Relaxed point defects in HgCd4S5 (R3m)

Each is one defect in a periodic cell, named by the atoms that it adds and removes. Nearby atoms may have rearranged, and its site needn't be the most stable one. Unless it was free, the lattice is the bulk crystal's, which may come from another functional.

P in place of one S atom (Cd28Hg7PS34, charge +1), loosely relaxed in r2SCAN:
70
Lattice="-8.3297 -7.2137 0 2.0824 -10.8206 0 0 -2.4046 16.9828" pbc="T T T"
Hg -4.038 -7.379 0.083
Hg -2.305 -3.648 0.054
Hg -2.645 -11.136 0.287
Hg -6.576 -10.337 0.269
Hg 0.038 -6.425 0.449
S -6.25 -18.001 2.458
S -4.159 -14.408 2.471
S -2.094 -10.786 2.648
S -4.211 -7.206 2.6
S -2.091 -3.574 2.577
S -6.249 -10.819 2.658
S -0.056 -7.153 2.798
Cd -6.21 -15.614 3.369
Cd 0.049 -11.99 3.387
Cd -4.194 -4.776 3.389
Cd -4.15 -12.095 3.484
Cd -6.309 -8.357 3.467
Cd -2.173 -8.373 3.498
Cd -0.053 -4.725 3.56
S -6.247 -15.645 5.912
S -0.004 -12.011 5.921
S -4.145 -4.783 5.92
S -4.178 -12.035 5.992
S -6.255 -8.408 5.979
S -2.107 -8.423 6.012
S -0.002 -4.803 6.05
Cd -4.14 -16.8 6.75
Cd -6.25 -13.27 6.811
Cd -2.068 -13.22 6.811
Cd -4.187 -9.631 6.833
Cd 0.002 -9.617 6.783
Cd -2.106 -6.011 6.819
Cd -0.02 -2.385 6.8
S -4.096 -16.809 9.275
S -6.235 -13.256 9.342
S -0.007 -9.628 9.317
S 0.004 -2.452 9.319
S -2.072 -13.222 9.351
S -4.154 -9.634 9.366
S -2.078 -6.003 9.35
Cd -6.195 -18.041 9.951
Cd -0.003 -7.227 10.146
Cd -4.149 -14.438 10.176
Cd -6.239 -10.85 10.151
Cd -2.071 -10.828 10.207
Cd -4.146 -7.225 10.172
Cd -2.081 -3.609 10.194
S -6.086 -18.115 12.457
S -4.202 -14.483 12.733
S -6.208 -10.861 12.699
S -4.087 -7.212 12.714
S 0.009 -7.228 12.695
S 0.016 -14.403 12.757
S -2.047 -10.857 12.771
Cd -6.289 -15.771 13.411
Cd 0.161 -11.96 13.404
Cd -2.079 -15.628 13.494
Cd -4.146 -12.081 13.507
Cd -6.163 -8.448 13.501
Cd 0.034 -4.826 13.483
Cd -2.035 -8.442 13.573
P -6.619 -16.658 15.806
S 0.658 -11.335 15.876
S -5.981 -8.513 16.032
S -2.212 -15.654 16.069
S -4.343 -12.159 16.094
S -2.115 -8.418 16.137
S -0.22 -4.742 16.055
Hg -4.403 -16.875 16.837
Hg -8.141 -9.523 16.849

P in place of one S atom (Cd28Hg7PS34, charge +3), loosely relaxed in r2SCAN:
70
Lattice="-8.3297 -7.2137 0 2.0824 -10.8206 0 0 -2.4046 16.9828" pbc="T T T"
Hg -4.624 -14.5 0.067
Hg -8.031 -7.265 0.099
Hg -4.108 -7.231 0.08
Hg -2.338 -3.46 0.091
Hg -2.629 -11.191 0.246
Hg -6.417 -10.272 0.188
Hg -0.662 -6.707 0.626
S -4.082 -14.406 2.501
S -6.211 -18.06 2.578
S -6.201 -10.848 2.583
S -2.021 -10.796 2.588
S -4.125 -7.243 2.588
S -2.031 -3.626 2.567
S 0.096 -7.224 2.786
Cd -4.111 -4.829 3.418
Cd -6.048 -15.691 3.469
Cd 0.038 -12.058 3.451
Cd -4.094 -12.033 3.476
Cd -6.21 -8.433 3.504
Cd -2.096 -8.425 3.546
Cd 0.035 -4.736 3.552
S -4.152 -4.788 5.924
S -6.233 -15.626 5.959
S -4.149 -12.02 5.969
S 0.015 -12.01 5.957
S -6.236 -8.406 5.999
S -2.07 -8.41 6.03
S 0.013 -4.787 6.032
Cd -4.134 -16.808 6.789
Cd -6.224 -13.228 6.802
Cd -2.06 -13.224 6.803
Cd -4.162 -9.624 6.827
Cd 0.024 -9.621 6.818
Cd -2.096 -5.986 6.81
Cd 0.001 -2.379 6.836
S -4.114 -16.796 9.315
S -6.228 -13.226 9.331
S -2.065 -13.22 9.339
S -2.091 -5.979 9.338
S -4.159 -9.614 9.355
S 0.016 -9.612 9.357
S -0.004 -2.413 9.37
Cd -6.186 -18.02 10.019
Cd -4.145 -14.406 10.137
Cd -6.236 -10.83 10.122
Cd -2.077 -10.821 10.119
Cd -4.148 -7.212 10.136
Cd -0.006 -7.185 10.069
Cd -2.092 -3.604 10.19
S -6.123 -18.08 12.603
S -0.038 -7.15 12.644
S -4.2 -14.466 12.723
S -6.237 -10.857 12.685
S -2.107 -10.861 12.704
S -4.125 -7.198 12.696
S -0.028 -14.403 12.773
Cd -6.339 -15.643 13.211
Cd 0.035 -11.966 13.307
Cd -2.052 -8.451 13.367
Cd -2.105 -15.637 13.514
Cd -4.191 -12.073 13.492
Cd -6.136 -8.485 13.472
Cd 0.002 -4.766 13.495
P -6.638 -16.819 15.662
S 0.735 -11.356 15.887
S -6.089 -8.478 16.029
S -2.139 -8.305 15.973
S -2.349 -15.748 16.072
S -4.223 -12.052 16.074
S -0.184 -4.768 16.064

P in place of one S atom (Cd28Hg7PS34, charge +2, atomic moments summing to 0.6 μB), loosely relaxed in r2SCAN:
70
Lattice="-8.3297 -7.2137 0 2.0824 -10.8206 0 0 -2.4046 16.9828" pbc="T T T"
Hg -4.561 -14.495 0.073
Hg -4.103 -7.257 0.086
Hg -2.326 -3.509 0.078
Hg -6.45 -10.262 0.191
Hg -2.627 -11.176 0.251
Hg -0.4 -6.661 0.465
S -6.216 -18.035 2.52
S -4.091 -14.403 2.55
S -6.206 -10.831 2.587
S -2.039 -10.786 2.602
S -4.148 -7.221 2.594
S -2.04 -3.603 2.569
S 0.062 -7.195 2.756
Cd -6.108 -15.665 3.437
Cd 0.053 -12.027 3.419
Cd -4.116 -4.808 3.427
Cd -4.107 -12.034 3.49
Cd -6.241 -8.404 3.479
Cd -2.103 -8.392 3.499
Cd 0.023 -4.738 3.526
S -6.234 -15.636 5.946
S 0.01 -12.014 5.937
S -4.134 -4.787 5.94
S -4.151 -12.018 5.988
S -6.239 -8.407 5.981
S -2.076 -8.408 5.999
S 0.021 -4.803 6.014
Cd -4.128 -16.806 6.771
Cd -6.224 -13.245 6.81
Cd -2.057 -13.22 6.82
Cd -4.161 -9.614 6.828
Cd 0.014 -9.621 6.795
Cd -2.08 -5.997 6.822
Cd -0.002 -2.393 6.805
S -4.112 -16.806 9.294
S -6.227 -13.237 9.339
S -0.003 -9.623 9.328
S -0.005 -2.442 9.328
S -2.079 -13.231 9.36
S -4.156 -9.62 9.358
S -2.073 -5.995 9.351
Cd -6.201 -18.039 9.973
Cd -6.241 -10.833 10.135
Cd -4.147 -7.213 10.147
Cd 0.009 -7.213 10.113
Cd -4.16 -14.435 10.182
Cd -2.077 -10.829 10.161
Cd -2.087 -3.607 10.199
S -6.129 -18.105 12.505
S -6.236 -10.855 12.693
S -2.089 -10.863 12.734
S -4.127 -7.203 12.696
S -0.006 -7.199 12.675
S -4.233 -14.487 12.753
S -0.023 -14.413 12.773
Cd 0.084 -11.967 13.344
Cd -6.335 -15.747 13.379
Cd -2.057 -8.442 13.429
Cd -2.114 -15.636 13.513
Cd -4.184 -12.081 13.49
Cd -6.178 -8.457 13.477
Cd 0.007 -4.804 13.481
P -6.681 -16.718 15.824
S 0.715 -11.37 15.867
S -6.053 -8.462 16.026
S -2.169 -8.31 16.013
S -2.322 -15.725 16.078
S -4.243 -12.067 16.08
S -0.194 -4.755 16.059
Hg -8.09 -9.596 16.977

P in place of one S atom (Cd28Hg7PS34, atomic moments summing to 0.6 μB), relaxed in r2SCAN:
70
Lattice="-8.3297 -7.2137 0 2.0824 -10.8206 0 0 -2.4046 16.9828" pbc="T T T"
Hg -4.161 -14.434 0.001
Hg -6.242 -10.832 0.003
Hg -2.079 -10.82 0.004
Hg -2.079 -3.614 0.002
S -6.248 -18.078 2.491
S 0.005 -7.226 2.54
S -4.185 -14.443 2.556
S -6.246 -10.825 2.563
S -2.088 -10.83 2.567
S -4.173 -7.212 2.554
S -2.075 -3.615 2.563
Cd -6.262 -15.71 3.402
Cd -4.17 -12.043 3.394
Cd 0.009 -12.028 3.381
Cd -6.254 -8.419 3.389
Cd -2.084 -8.412 3.372
Cd -4.172 -4.806 3.382
Cd 0.007 -4.834 3.392
P -6.229 -15.643 5.908
S 0.017 -11.969 5.936
S -6.249 -8.381 5.94
S -2.156 -8.412 5.922
S -4.092 -4.781 5.929
S 0.029 -4.801 5.946
S -4.2 -12.057 5.95
Cd -4.135 -16.747 6.74
Cd -0.04 -9.528 6.748
Cd -2.069 -13.203 6.769
Cd -4.208 -9.639 6.787
Cd -2.048 -6.016 6.78
Cd 0.006 -2.382 6.775
Cd -6.271 -13.277 6.868
S -4.139 -16.831 9.309
S -2.077 -13.221 9.314
S -4.161 -9.613 9.327
S -0.004 -9.615 9.305
S -2.065 -6.008 9.324
S 0.001 -2.39 9.319
S -6.239 -13.2 9.395
Cd -6.235 -18.012 10.142
Cd -4.15 -14.439 10.17
Cd -6.249 -10.787 10.189
Cd -2.081 -10.823 10.163
Cd -4.148 -7.206 10.164
Cd 0.005 -7.224 10.175
Cd -2.077 -3.603 10.159
S -6.247 -18.028 12.691
S -4.156 -14.427 12.716
S -6.245 -10.813 12.728
S -2.084 -10.821 12.706
S -4.158 -7.208 12.708
S 0.001 -7.223 12.716
S -2.079 -3.606 12.703
Cd -6.24 -15.631 13.549
Cd 0.004 -12.021 13.534
Cd -6.246 -8.402 13.538
Cd -2.084 -8.419 13.55
Cd 0 -4.818 13.535
Cd -2.074 -15.628 13.557
Cd -4.163 -12.026 13.552
S -6.244 -15.635 16.091
S -2.078 -15.63 16.101
S -4.164 -12.028 16.096
S -0.005 -12.024 16.077
S -6.246 -8.412 16.079
S -2.091 -8.419 16.092
S 0.004 -4.834 16.077
Hg 0 -2.426 16.92
Hg -4.174 -9.624 16.977
Hg -0.004 -9.622 16.966

P in place of one S atom (Cd64Hg16PS79, charge -1), relaxed in r2SCAN:
160
Lattice="-16.6593 0 0 -8.3297 -14.4274 0 -8.3297 4.8091 16.9828" pbc="T T T"
Hg -22.903 -10.814 0.009
Hg -10.414 -10.823 0.008
Hg -18.745 -3.605 0.01
Hg -14.58 -3.611 0.011
Hg -12.506 -0.004 0.012
Hg -4.174 -0.001 0.008
Hg -0.004 0.001 0.006
S -22.913 -10.821 2.578
S -18.766 -10.833 2.576
S -14.554 -10.835 2.579
S -10.404 -10.823 2.578
S -20.816 -7.213 2.56
S -16.657 -7.184 2.576
S -12.499 -7.218 2.559
S -8.328 -7.214 2.567
S -18.742 -3.595 2.579
S -14.576 -3.598 2.579
S -10.413 -3.606 2.566
S -6.246 -3.603 2.566
S -16.659 0.002 2.572
S -12.503 -0.004 2.58
S -8.332 0.007 2.559
S -4.159 -0.002 2.578
Cd -24.988 -12.024 3.404
Cd -20.828 -12.024 3.405
Cd -16.662 -12.002 3.381
Cd -12.49 -12.024 3.405
Cd -22.895 -8.411 3.386
Cd -18.721 -8.426 3.378
Cd -14.596 -8.427 3.38
Cd -10.419 -8.413 3.387
Cd -20.822 -4.815 3.387
Cd -16.661 -4.804 3.405
Cd -12.497 -4.82 3.386
Cd -8.329 -4.809 3.388
Cd -18.741 -1.197 3.405
Cd -14.582 -1.201 3.407
Cd -10.408 -1.197 3.386
Cd -6.256 -1.194 3.386
S -16.659 -12.022 5.946
S -22.904 -8.415 5.941
S -18.741 -8.415 5.944
S -14.576 -8.415 5.946
S -10.412 -8.416 5.942
S -20.823 -4.808 5.942
S -12.496 -4.81 5.941
S -8.33 -4.808 5.941
S -10.413 -1.2 5.941
S -6.247 -1.199 5.941
S -24.988 -12.027 5.955
S -20.828 -12.026 5.961
S -12.49 -12.024 5.961
S -16.66 -4.803 5.962
S -18.738 -1.197 5.956
S -14.583 -1.199 5.956
Cd -24.988 -9.618 6.778
Cd -20.82 -9.617 6.786
Cd -16.66 -9.618 6.784
Cd -12.498 -9.616 6.788
Cd -22.906 -6.012 6.78
Cd -18.742 -6.015 6.787
Cd -14.578 -6.015 6.787
Cd -10.414 -6.012 6.78
Cd -20.825 -2.403 6.779
Cd -16.662 -2.404 6.802
Cd -12.496 -2.405 6.778
Cd -8.331 -2.402 6.78
Cd -18.741 1.204 6.802
Cd -14.578 1.202 6.802
Cd -10.409 1.204 6.788
Cd -6.251 1.204 6.788
S -24.989 -9.629 9.322
S -20.824 -9.616 9.336
S -16.66 -9.618 9.336
S -12.495 -9.614 9.338
S -22.907 -6.011 9.325
S -18.745 -6.013 9.337
S -14.576 -6.012 9.337
S -10.414 -6.01 9.324
S -20.815 -2.398 9.322
S -16.661 -2.404 9.348
S -12.505 -2.398 9.322
S -8.33 -2.402 9.324
S -18.741 1.204 9.347
S -14.577 1.203 9.348
S -10.41 1.202 9.338
S -6.249 1.203 9.337
Cd -27.073 -10.816 10.186
Cd -22.907 -10.818 10.186
Cd -18.742 -10.821 10.181
Cd -14.578 -10.82 10.182
Cd -24.991 -7.224 10.16
Cd -20.83 -7.213 10.188
Cd -16.661 -7.214 10.181
Cd -12.492 -7.21 10.189
Cd -22.899 -3.602 10.161
Cd -18.746 -3.61 10.186
Cd -14.576 -3.609 10.186
Cd -10.422 -3.601 10.161
Cd -20.827 -0.001 10.186
Cd -16.66 0 10.192
Cd -12.491 -0.002 10.187
Cd -8.33 -0.004 10.189
S -27.073 -10.817 12.729
S -22.907 -10.819 12.728
S -18.741 -10.821 12.727
S -14.578 -10.817 12.727
S -24.992 -7.241 12.69
S -20.83 -7.213 12.73
S -16.662 -7.214 12.726
S -12.492 -7.208 12.731
S -22.885 -3.593 12.691
S -18.745 -3.609 12.728
S -14.577 -3.606 12.728
S -10.435 -3.59 12.691
S -20.824 0.001 12.728
S -16.659 0 12.735
S -12.491 0 12.729
S -8.328 -0.002 12.731
Cd -24.991 -4.81 13.507
Cd -27.068 -8.411 13.594
Cd -22.917 -8.413 13.593
Cd -18.749 -8.414 13.569
Cd -14.574 -8.411 13.57
Cd -20.834 -4.808 13.592
Cd -16.661 -4.807 13.569
Cd -12.488 -4.802 13.593
Cd -22.906 -1.211 13.593
Cd -18.745 -1.205 13.574
Cd -14.574 -1.203 13.575
Cd -10.411 -1.209 13.596
Cd -20.824 2.404 13.569
Cd -16.661 2.407 13.573
Cd -12.497 2.403 13.57
Cd -8.33 2.4 13.571
P -24.99 -4.811 15.998
S -31.245 -8.414 16.112
S -27.109 -8.415 16.128
S -22.885 -8.419 16.128
S -18.74 -8.42 16.111
S -29.168 -4.824 16.126
S -20.812 -4.84 16.125
S -16.66 -4.809 16.11
S -27.047 -1.175 16.129
S -22.911 -1.177 16.126
S -18.747 -1.208 16.115
S -14.567 -1.203 16.116
S -24.987 2.413 16.112
S -20.826 2.405 16.11
S -16.662 2.412 16.115
S -12.494 2.406 16.11
Hg -26.921 -5.922 16.943
Hg -24.979 -2.585 16.945
Hg -25.004 -9.579 16.957
Hg -23.07 -5.934 16.951
Hg -29.11 -2.416 16.959
Hg -20.858 -2.44 16.956
Hg -16.657 -2.403 16.977
Hg -18.744 1.196 16.977
Hg -14.583 1.203 16.978

Na in place of one Cd atom (Cd27Hg7NaS35, charge +1), relaxed in r2SCAN:
70
Lattice="-8.3297 -7.2137 0 2.0824 -10.8206 0 0 -2.4046 16.9828" pbc="T T T"
Hg -4.109 -14.783 -0.001
Hg 2.003 -10.864 0.027
Hg -0.033 -7.484 0.012
Hg -2.1 -3.719 0.02
Hg -6.249 -10.284 0.105
Hg -3.883 -7.387 0.077
Hg -2.247 -11.223 0.182
S -4.197 -14.423 2.501
S -6.257 -10.821 2.546
S 0.032 -7.223 2.522
S -6.223 -18.065 2.594
S -4.142 -7.243 2.602
S -2.098 -3.602 2.551
S -2.098 -10.845 2.654
Cd -4.192 -4.81 3.34
Cd -0.029 -4.823 3.348
Cd -6.236 -15.66 3.4
Cd -4.191 -12.047 3.411
Cd 0.023 -12.033 3.417
Cd -2.045 -8.413 3.408
Cd -6.228 -8.422 3.464
S -6.24 -15.614 5.939
S -4.188 -12.003 5.937
S -2.096 -8.385 5.939
S -4.161 -4.752 5.873
S -0.003 -4.826 5.889
S 0.038 -11.991 5.952
S -6.242 -8.393 5.995
Cd -4.117 -16.776 6.741
Cd -2.072 -13.176 6.716
Cd -0.023 -9.575 6.747
Cd -2.111 -5.972 6.745
Cd 0.009 -2.452 6.744
Cd -6.255 -13.215 6.782
Cd -4.154 -9.612 6.797
S -2.057 -13.126 9.241
S -4.123 -16.726 9.307
S -6.265 -13.145 9.314
S -4.133 -9.564 9.338
S -0.028 -9.505 9.313
S -2.16 -5.91 9.274
S 0.005 -2.385 9.319
Cd -6.241 -17.963 9.564
Cd -4.14 -14.285 10.122
Cd -0.064 -7.064 10.123
Cd -6.203 -10.754 10.177
Cd -2.061 -10.788 10.189
Cd -4.165 -7.18 10.195
Cd -2.134 -3.532 10.168
S -3.953 -14.222 12.604
S -0.212 -7.021 12.606
S 0.04 -14.244 12.701
S -6.249 -10.706 12.72
S -2.029 -10.685 12.723
S -4.273 -7.135 12.733
Na -6.245 -15.105 13.312
Cd -2.026 -15.529 13.492
Cd -4.123 -11.898 13.481
Cd -2.146 -8.286 13.52
Cd -0.014 -4.709 13.485
S -6.271 -17.757 13.797
Cd -0.131 -11.973 13.771
Cd -6.193 -8.405 13.771
S -6.24 -16.568 15.531
S -2.132 -15.846 16.04
S -0.057 -4.882 16.047
S -4.08 -12.164 16.059
S -1.975 -8.49 16.069
S -0.197 -12.314 16.269
S -6.129 -8.785 16.264

Na in place of one Cd atom (Cd63Hg16NaS80, charge -1), relaxed in r2SCAN:
160
Lattice="-16.6593 0 0 -8.3297 -14.4274 0 -8.3297 4.8091 16.9828" pbc="T T T"
Hg -18.717 -10.812 0.01
Hg -14.618 -10.805 0.01
Hg -16.667 -7.253 0.006
S -12.5 -7.214 2.549
S -16.66 0.004 2.547
S -8.332 0.008 2.549
S -22.907 -10.816 2.559
S -18.756 -10.826 2.59
S -14.566 -10.826 2.591
S -10.412 -10.817 2.558
S -20.819 -7.213 2.55
S -16.66 -7.197 2.588
S -8.33 -7.21 2.557
S -18.742 -3.602 2.557
S -14.578 -3.603 2.558
S -10.413 -3.604 2.557
S -6.247 -3.603 2.556
S -12.497 0.003 2.558
S -4.166 0.004 2.557
Cd -24.99 -12.021 3.376
Cd -20.835 -12.025 3.402
Cd -16.662 -12.016 3.393
Cd -12.488 -12.024 3.4
Cd -22.902 -8.411 3.384
Cd -18.738 -8.417 3.391
Cd -14.583 -8.416 3.391
Cd -10.419 -8.411 3.383
Cd -20.823 -4.811 3.383
Cd -16.661 -4.799 3.399
Cd -12.498 -4.813 3.382
Cd -8.331 -4.806 3.391
Cd -18.743 -1.198 3.375
Cd -14.58 -1.2 3.376
Cd -10.411 -1.196 3.384
Cd -6.253 -1.195 3.383
S -24.988 -12.023 5.923
S -16.66 -12.02 5.947
S -22.904 -8.407 5.932
S -18.744 -8.41 5.946
S -14.576 -8.41 5.946
S -10.414 -8.409 5.931
S -20.824 -4.805 5.931
S -16.661 -4.8 5.949
S -12.496 -4.807 5.931
S -8.33 -4.802 5.936
S -18.736 -1.192 5.922
S -14.582 -1.195 5.924
S -10.411 -1.196 5.932
S -6.25 -1.195 5.931
S -20.828 -12.02 5.952
S -12.49 -12.018 5.95
Cd -24.989 -9.617 6.764
Cd -20.828 -9.613 6.788
Cd -16.661 -9.614 6.782
Cd -12.493 -9.611 6.788
Cd -22.908 -6.004 6.792
Cd -18.746 -6.006 6.787
Cd -14.577 -6.006 6.787
Cd -10.413 -6.005 6.79
Cd -20.82 -2.396 6.762
Cd -16.661 -2.395 6.779
Cd -12.5 -2.399 6.765
Cd -8.331 -2.4 6.792
Cd -18.737 1.206 6.78
Cd -14.582 1.203 6.781
Cd -10.413 1.204 6.789
Cd -6.247 1.205 6.787
S -24.987 -9.626 9.297
S -20.826 -9.608 9.332
S -16.66 -9.611 9.329
S -12.492 -9.604 9.332
S -22.912 -5.996 9.323
S -18.748 -6.004 9.331
S -14.576 -6.003 9.331
S -10.407 -5.998 9.322
S -20.804 -2.383 9.296
S -16.66 -2.394 9.32
S -12.509 -2.39 9.299
S -8.329 -2.402 9.324
S -18.735 1.213 9.321
S -14.577 1.206 9.322
S -10.408 1.205 9.333
S -6.245 1.208 9.332
Cd -27.064 -10.809 10.169
Cd -22.914 -10.816 10.169
Cd -18.746 -10.817 10.17
Cd -14.573 -10.813 10.17
Cd -24.989 -7.224 10.186
Cd -20.843 -7.199 10.182
Cd -16.662 -7.204 10.17
Cd -12.482 -7.194 10.182
Cd -22.885 -3.583 10.187
Cd -18.745 -3.595 10.169
Cd -14.575 -3.594 10.169
Cd -10.429 -3.588 10.192
Cd -20.816 0.006 10.169
Cd -16.659 0.007 10.169
Cd -12.496 0 10.171
Cd -8.326 -0.009 10.182
S -27.08 -10.826 12.71
S -18.737 -10.814 12.716
S -14.58 -10.808 12.716
S -24.992 -7.29 12.68
S -20.83 -7.211 12.722
S -16.665 -7.212 12.716
S -12.501 -7.199 12.722
S -18.72 -3.599 12.71
S -14.601 -3.594 12.71
S -10.484 -3.558 12.685
S -22.821 -3.549 12.68
S -20.803 0.03 12.71
S -16.658 0.008 12.712
S -12.502 0.021 12.712
S -8.322 0.008 12.723
S -14.569 3.59 12.71
Cd -27.056 -8.405 13.527
Cd -22.94 -8.421 13.529
Cd -18.756 -8.408 13.549
Cd -14.573 -8.402 13.55
Na -24.976 -4.796 13.544
Cd -20.83 -4.785 13.53
Cd -12.492 -4.77 13.533
Cd -22.878 -1.208 13.534
Cd -18.741 -1.2 13.547
Cd -14.572 -1.193 13.547
Cd -10.419 -1.214 13.531
Cd -16.665 2.415 13.546
Cd -8.328 2.403 13.55
Cd -16.661 -4.809 13.557
Cd -20.827 2.419 13.556
Cd -12.49 2.41 13.556
S -31.239 -8.411 16.098
S -27.084 -8.408 16.091
S -22.905 -8.406 16.092
S -18.745 -8.413 16.098
S -29.151 -4.816 16.094
S -20.834 -4.82 16.092
S -16.663 -4.81 16.104
S -27.06 -1.196 16.094
S -22.92 -1.2 16.094
S -18.748 -1.205 16.097
S -14.571 -1.202 16.097
S -24.989 2.409 16.098
S -20.83 2.408 16.103
S -16.662 2.411 16.096
S -12.492 2.411 16.104
S -24.996 -4.81 16.185
Hg -29.15 -9.611 16.971
Hg -24.996 -9.596 16.959
Hg -20.844 -9.607 16.969
Hg -16.665 -9.616 16.964
Hg -18.763 -6.003 16.97
Hg -14.566 -6.001 16.971
Hg -29.135 -2.416 16.96
Hg -20.849 -2.42 16.958
Hg -16.662 -2.403 16.972
Hg -22.913 1.185 16.97
Hg -18.746 1.2 16.971
Hg -14.581 1.203 16.971
Hg -10.414 1.19 16.969

Na in place of one Cd atom (Cd63Hg16NaS80, atomic moments summing to 0.7 μB), relaxed in r2SCAN:
160
Lattice="-16.6593 0 0 -8.3297 -14.4274 0 -8.3297 4.8091 16.9828" pbc="T T T"
Hg -18.719 -10.806 0.023
Hg -14.618 -10.808 0.018
Hg -16.666 -7.257 0.015
S -20.819 -7.216 2.544
S -12.501 -7.218 2.542
S -16.659 0 2.541
S -8.333 0.007 2.543
S -22.907 -10.819 2.551
S -18.756 -10.827 2.588
S -14.567 -10.828 2.585
S -10.413 -10.82 2.551
S -16.66 -7.2 2.585
S -8.33 -7.213 2.551
S -18.742 -3.606 2.552
S -14.578 -3.608 2.551
S -10.414 -3.607 2.551
S -6.248 -3.606 2.552
S -12.496 -0.001 2.552
S -4.166 0.001 2.552
Cd -24.992 -12.025 3.379
Cd -20.838 -12.031 3.407
Cd -16.662 -12.022 3.402
Cd -12.487 -12.03 3.406
Cd -22.903 -8.414 3.387
Cd -18.741 -8.417 3.402
Cd -14.582 -8.419 3.401
Cd -10.42 -8.415 3.387
Cd -20.825 -4.815 3.387
Cd -16.662 -4.8 3.405
Cd -12.498 -4.817 3.386
Cd -8.332 -4.81 3.394
Cd -18.743 -1.203 3.379
Cd -14.581 -1.205 3.38
Cd -10.411 -1.201 3.388
Cd -6.255 -1.199 3.387
S -24.988 -12.029 5.919
S -20.828 -12.025 5.949
S -16.66 -12.024 5.948
S -12.491 -12.023 5.949
S -22.904 -8.414 5.928
S -18.744 -8.415 5.948
S -14.576 -8.414 5.947
S -10.415 -8.414 5.928
S -20.824 -4.81 5.928
S -16.661 -4.805 5.948
S -12.497 -4.812 5.927
S -8.33 -4.808 5.933
S -18.736 -1.197 5.92
S -14.583 -1.2 5.92
S -10.411 -1.201 5.929
S -6.25 -1.199 5.928
Cd -24.99 -9.624 6.761
Cd -20.829 -9.619 6.789
Cd -16.661 -9.618 6.786
Cd -12.492 -9.617 6.789
Cd -22.908 -6.011 6.788
Cd -18.746 -6.009 6.789
Cd -14.577 -6.009 6.788
Cd -10.414 -6.011 6.788
Cd -20.82 -2.4 6.761
Cd -16.661 -2.399 6.779
Cd -12.5 -2.403 6.763
Cd -8.331 -2.405 6.789
Cd -18.737 1.2 6.78
Cd -14.583 1.197 6.781
Cd -10.414 1.198 6.789
Cd -6.246 1.2 6.789
S -24.989 -9.637 9.295
S -20.828 -9.617 9.332
S -16.66 -9.618 9.331
S -12.493 -9.612 9.333
S -22.914 -6.007 9.321
S -18.75 -6.011 9.333
S -14.577 -6.009 9.332
S -10.407 -6.007 9.32
S -20.807 -2.392 9.295
S -16.662 -2.401 9.321
S -12.51 -2.397 9.297
S -8.329 -2.411 9.321
S -18.737 1.205 9.322
S -14.579 1.197 9.322
S -10.409 1.197 9.333
S -6.246 1.201 9.333
Cd -27.066 -10.818 10.165
Cd -22.916 -10.825 10.163
Cd -18.747 -10.824 10.164
Cd -14.574 -10.821 10.164
Cd -24.991 -7.235 10.177
Cd -20.844 -7.208 10.174
Cd -16.663 -7.21 10.163
Cd -12.482 -7.202 10.174
Cd -22.887 -3.594 10.177
Cd -18.747 -3.602 10.162
Cd -14.577 -3.6 10.162
Cd -10.43 -3.597 10.181
Cd -20.818 -0.003 10.163
Cd -16.661 0 10.164
Cd -12.498 -0.008 10.165
Cd -8.327 -0.017 10.174
S -18.738 -10.823 12.715
S -14.581 -10.817 12.716
S -24.995 -7.309 12.675
S -20.832 -7.223 12.722
S -16.666 -7.219 12.715
S -12.502 -7.209 12.722
S -22.828 -3.565 12.676
S -18.725 -3.609 12.71
S -14.601 -3.602 12.711
S -10.485 -3.569 12.679
S -20.809 0.017 12.711
S -16.662 -0.002 12.714
S -12.502 0.01 12.712
S -8.323 -0.003 12.722
S -18.754 3.59 12.712
S -14.571 3.577 12.71
Cd -27.06 -8.417 13.519
Cd -22.94 -8.433 13.518
Cd -18.755 -8.417 13.537
Cd -14.575 -8.41 13.536
Na -24.984 -4.817 13.522
Cd -20.834 -4.798 13.514
Cd -16.661 -4.815 13.543
Cd -12.49 -4.78 13.518
Cd -22.884 -1.224 13.518
Cd -18.744 -1.209 13.535
Cd -14.573 -1.2 13.536
Cd -10.419 -1.225 13.518
Cd -20.83 2.407 13.545
Cd -16.666 2.406 13.536
Cd -12.489 2.4 13.545
Cd -8.328 2.393 13.537
S -31.236 -8.413 16.094
S -27.082 -8.402 16.089
S -22.903 -8.406 16.089
S -18.742 -8.416 16.094
S -29.147 -4.817 16.089
S -20.834 -4.824 16.087
S -16.661 -4.812 16.1
S -27.055 -1.2 16.09
S -22.919 -1.207 16.089
S -18.749 -1.207 16.093
S -14.571 -1.203 16.094
S -24.986 2.405 16.094
S -20.829 2.405 16.101
S -16.662 2.412 16.094
S -12.49 2.407 16.1
S -24.992 -4.811 16.174
Hg -29.149 -9.615 16.975
Hg -24.998 -9.596 16.961
Hg -20.844 -9.613 16.973
Hg -18.763 -6.01 16.973
Hg -14.568 -6.007 16.974
Hg -29.136 -2.415 16.961
Hg -20.848 -2.424 16.959
Hg -16.661 -2.403 16.975
Hg -27.073 1.185 16.973
Hg -22.914 1.179 16.973
Hg -18.745 1.198 16.975
Hg -14.583 1.203 16.975
Hg -8.335 4.805 16.968
